Relaxed structures: CuIn3Sb2Te2

In CuIn3Sb2Te2, every In atom was replaced by Al, Ga, Lu or Tl. Each began in the structure of CuIn3Sb2Te2, and the atoms and the lattice relaxed within its symmetry.

CuIn3Sb2Te2 (P-4m2), relaxed in SOGGA (VASP):
{"group": "P-4m2", "cell": {"a": 4.495, "c": 12.554}, "sites": [["Cu", "1a", 0, 0, 0], ["In", "1d", 0, 0, 0.5], ["In", "2f", 0.5, 0.5, 0.2361], ["Sb", "2g", 0, 0.5, 0.3678], ["Te", "2g", 0, 0.5, 0.9006]]}

CuIn3Sb2Te2 (P-4m2), relaxed in HSE06 (our DFT code):
{"group": "P-4m2", "cell": {"a": 4.547, "c": 12.715}, "sites": [["Cu", "1a", 0, 0, 0], ["In", "1d", 0, 0, 0.5], ["In", "2f", 0.5, 0.5, 0.2388], ["Sb", "2g", 0, 0.5, 0.3691], ["Te", "2g", 0, 0.5, 0.8949]]}

CuAl3Sb2Te2 (P-4m2), relaxed in PBEsol (our DFT code):
{"group": "P-4m2", "cell": {"a": 4.301, "c": 12.117}, "sites": [["Al", "1d", 0, 0, 0.5], ["Al", "2f", 0.5, 0.5, 0.2441], ["Cu", "1a", 0, 0, 0], ["Sb", "2g", 0, 0.5, 0.3715], ["Te", "2g", 0, 0.5, 0.8861]]}

CuAl3Sb2Te2 (P-4m2), relaxed in SOGGA (VASP):
{"group": "P-4m2", "cell": {"a": 4.293, "c": 12.087}, "sites": [["Al", "1d", 0, 0, 0.5], ["Al", "2f", 0.5, 0.5, 0.2435], ["Cu", "1a", 0, 0, 0], ["Sb", "2g", 0, 0.5, 0.3712], ["Te", "2g", 0, 0.5, 0.8869]]}

CuAl3Sb2Te2 (P-4m2), relaxed in HSE06 (our DFT code):
{"group": "P-4m2", "cell": {"a": 4.318, "c": 12.235}, "sites": [["Al", "1d", 0, 0, 0.5], ["Al", "2f", 0.5, 0.5, 0.2467], ["Cu", "1a", 0, 0, 0], ["Sb", "2g", 0, 0.5, 0.3729], ["Te", "2g", 0, 0.5, 0.8809]]}

CuAl3Sb2Te2 (P-4m2), relaxed in HISS (our DFT code):
{"group": "P-4m2", "cell": {"a": 4.303, "c": 12.2}, "sites": [["Al", "1d", 0, 0, 0.5], ["Al", "2f", 0.5, 0.5, 0.2469], ["Cu", "1a", 0, 0, 0], ["Sb", "2g", 0, 0.5, 0.373], ["Te", "2g", 0, 0.5, 0.8802]]}

CuAl3Sb2Te2 (P-4m2), relaxed in rev-vdW-DF2 (CP2K):
{"group": "P-4m2", "cell": {"a": 4.36, "c": 12.315}, "sites": [["Al", "1d", 0, 0, 0.5], ["Al", "2f", 0.5, 0.5, 0.2465], ["Cu", "1a", 0, 0, 0], ["Sb", "2g", 0, 0.5, 0.3726], ["Te", "2g", 0, 0.5, 0.8824]]}

CuGa3Sb2Te2 (P-4m2), relaxed in SOGGA (VASP):
{"group": "P-4m2", "cell": {"a": 4.271, "c": 12.005}, "sites": [["Cu", "1a", 0, 0, 0], ["Ga", "1d", 0, 0, 0.5], ["Ga", "2f", 0.5, 0.5, 0.2455], ["Sb", "2g", 0, 0.5, 0.3722], ["Te", "2g", 0, 0.5, 0.8868]]}

CuGa3Sb2Te2 (P-4m2), relaxed in HSE06 (our DFT code):
{"group": "P-4m2", "cell": {"a": 4.31, "c": 12.192}, "sites": [["Cu", "1a", 0, 0, 0], ["Ga", "1d", 0, 0, 0.5], ["Ga", "2f", 0.5, 0.5, 0.2479], ["Sb", "2g", 0, 0.5, 0.3735], ["Te", "2g", 0, 0.5, 0.8819]]}

CuGa3Sb2Te2 (P-4m2), relaxed in HISS (our DFT code):
{"group": "P-4m2", "cell": {"a": 4.281, "c": 12.135}, "sites": [["Cu", "1a", 0, 0, 0], ["Ga", "1d", 0, 0, 0.5], ["Ga", "2f", 0.5, 0.5, 0.2487], ["Sb", "2g", 0, 0.5, 0.3739], ["Te", "2g", 0, 0.5, 0.8804]]}

CuGa3Sb2Te2 (P-4m2), relaxed in rev-vdW-DF2 (CP2K):
{"group": "P-4m2", "cell": {"a": 4.376, "c": 12.286}, "sites": [["Cu", "1a", 0, 0, 0], ["Ga", "1d", 0, 0, 0.5], ["Ga", "2f", 0.5, 0.5, 0.2473], ["Sb", "2g", 0, 0.5, 0.3731], ["Te", "2g", 0, 0.5, 0.8845]]}

CuLu3Sb2Te2 (P-4m2), relaxed in PBEsol (our DFT code):
{"group": "P-4m2", "cell": {"a": 4.578, "c": 13.202}, "sites": [["Cu", "1a", 0, 0, 0], ["Lu", "1d", 0, 0, 0.5], ["Lu", "2f", 0.5, 0.5, 0.2295], ["Sb", "2g", 0, 0.5, 0.3644], ["Te", "2g", 0, 0.5, 0.9032]]}

CuLu3Sb2Te2 (P-4m2), relaxed in SOGGA (VASP):
{"group": "P-4m2", "cell": {"a": 4.556, "c": 13.238}, "sites": [["Cu", "1a", 0, 0, 0], ["Lu", "1d", 0, 0, 0.5], ["Lu", "2f", 0.5, 0.5, 0.2288], ["Sb", "2g", 0, 0.5, 0.364], ["Te", "2g", 0, 0.5, 0.9042]]}

CuLu3Sb2Te2 (P-4m2), relaxed in HSE06 (our DFT code):
{"group": "P-4m2", "cell": {"a": 4.695, "c": 13.215}, "sites": [["Cu", "1a", 0, 0, 0], ["Lu", "1d", 0, 0, 0.5], ["Lu", "2f", 0.5, 0.5, 0.2304], ["Sb", "2g", 0, 0.5, 0.365], ["Te", "2g", 0, 0.5, 0.9]]}

CuLu3Sb2Te2 (P-4m2), relaxed in HISS (our DFT code):
{"group": "P-4m2", "cell": {"a": 4.697, "c": 13.176}, "sites": [["Cu", "1a", 0, 0, 0], ["Lu", "1d", 0, 0, 0.5], ["Lu", "2f", 0.5, 0.5, 0.2303], ["Sb", "2g", 0, 0.5, 0.3649], ["Te", "2g", 0, 0.5, 0.8998]]}

CuTl3Sb2Te2 (P-4m2), relaxed in PBEsol (our DFT code):
{"group": "P-4m2", "cell": {"a": 4.582, "c": 12.818}, "sites": [["Cu", "1a", 0, 0, 0], ["Sb", "2g", 0, 0.5, 0.3666], ["Te", "2g", 0, 0.5, 0.9061], ["Tl", "1d", 0, 0, 0.5], ["Tl", "2f", 0.5, 0.5, 0.2337]]}

CuTl3Sb2Te2 (P-4m2), relaxed in SOGGA (VASP):
{"group": "P-4m2", "cell": {"a": 4.562, "c": 12.737}, "sites": [["Cu", "1a", 0, 0, 0], ["Sb", "2g", 0, 0.5, 0.3666], ["Te", "2g", 0, 0.5, 0.9062], ["Tl", "1d", 0, 0, 0.5], ["Tl", "2f", 0.5, 0.5, 0.2336]]}

CuTl3Sb2Te2 (P-4m2), relaxed in HSE06 (our DFT code):
{"group": "P-4m2", "cell": {"a": 4.623, "c": 12.852}, "sites": [["Cu", "1a", 0, 0, 0], ["Sb", "2g", 0, 0.5, 0.3678], ["Te", "2g", 0, 0.5, 0.9006], ["Tl", "1d", 0, 0, 0.5], ["Tl", "2f", 0.5, 0.5, 0.2362]]}

CuTl3Sb2Te2 (P-4m2), relaxed in HISS (our DFT code):
{"group": "P-4m2", "cell": {"a": 4.587, "c": 12.758}, "sites": [["Cu", "1a", 0, 0, 0], ["Sb", "2g", 0, 0.5, 0.3683], ["Te", "2g", 0, 0.5, 0.8985], ["Tl", "1d", 0, 0, 0.5], ["Tl", "2f", 0.5, 0.5, 0.2373]]}

CuTl3Sb2Te2 (P-4m2), relaxed in rev-vdW-DF2 (CP2K):
{"group": "P-4m2", "cell": {"a": 4.701, "c": 13.089}, "sites": [["Cu", "1a", 0, 0, 0], ["Sb", "2g", 0, 0.5, 0.3667], ["Te", "2g", 0, 0.5, 0.9055], ["Tl", "1d", 0, 0, 0.5], ["Tl", "2f", 0.5, 0.5, 0.2341]]}

CuTl3Sb2Te2 (P-4m2), held on the lattice of CuIn3Sb2Te2, relaxed in r2SCAN (our DFT code):
{"group": "P-4m2", "cell": {"a": 4.547, "c": 12.689}, "sites": [["Cu", "1a", 0, 0, 0], ["Sb", "2g", 0, 0.5, 0.367], ["Te", "2g", 0, 0.5, 0.9045], ["Tl", "1d", 0, 0, 0.5], ["Tl", "2f", 0.5, 0.5, 0.2347]]}

CuTl3Sb2Te2 (P-4m2), held on the lattice of CuIn3Sb2Te2, relaxed in PBEsol (our DFT code):
{"group": "P-4m2", "cell": {"a": 4.518, "c": 12.585}, "sites": [["Cu", "1a", 0, 0, 0], ["Sb", "2g", 0, 0.5, 0.3665], ["Te", "2g", 0, 0.5, 0.9063], ["Tl", "1d", 0, 0, 0.5], ["Tl", "2f", 0.5, 0.5, 0.2336]]}

CuTl3Sb2Te2 (P-4m2), held on the lattice of CuIn3Sb2Te2, relaxed in SOGGA (VASP):
{"group": "P-4m2", "cell": {"a": 4.502, "c": 12.525}, "sites": [["Cu", "1a", 0, 0, 0], ["Sb", "2g", 0, 0.5, 0.3665], ["Te", "2g", 0, 0.5, 0.9064], ["Tl", "1d", 0, 0, 0.5], ["Tl", "2f", 0.5, 0.5, 0.2336]]}

CuTl3Sb2Te2 (P-4m2), held on the lattice of CuIn3Sb2Te2, relaxed in HSE06 (our DFT code):
{"group": "P-4m2", "cell": {"a": 4.549, "c": 12.699}, "sites": [["Cu", "1a", 0, 0, 0], ["Sb", "2g", 0, 0.5, 0.3677], ["Te", "2g", 0, 0.5, 0.9012], ["Tl", "1d", 0, 0, 0.5], ["Tl", "2f", 0.5, 0.5, 0.2359]]}

CuTl3Sb2Te2 (P-4m2), held on the lattice of CuIn3Sb2Te2, relaxed in HISS (our DFT code):
{"group": "P-4m2", "cell": {"a": 4.522, "c": 12.632}, "sites": [["Cu", "1a", 0, 0, 0], ["Sb", "2g", 0, 0.5, 0.3682], ["Te", "2g", 0, 0.5, 0.8992], ["Tl", "1d", 0, 0, 0.5], ["Tl", "2f", 0.5, 0.5, 0.237]]}

CuTl3Sb2Te2 (P-4m2), held on the lattice of CuIn3Sb2Te2, relaxed in rev-vdW-DF2 (CP2K):
{"group": "P-4m2", "cell": {"a": 4.614, "c": 12.822}, "sites": [["Cu", "1a", 0, 0, 0], ["Sb", "2g", 0, 0.5, 0.3668], ["Te", "2g", 0, 0.5, 0.9055], ["Tl", "1d", 0, 0, 0.5], ["Tl", "2f", 0.5, 0.5, 0.2342]]}
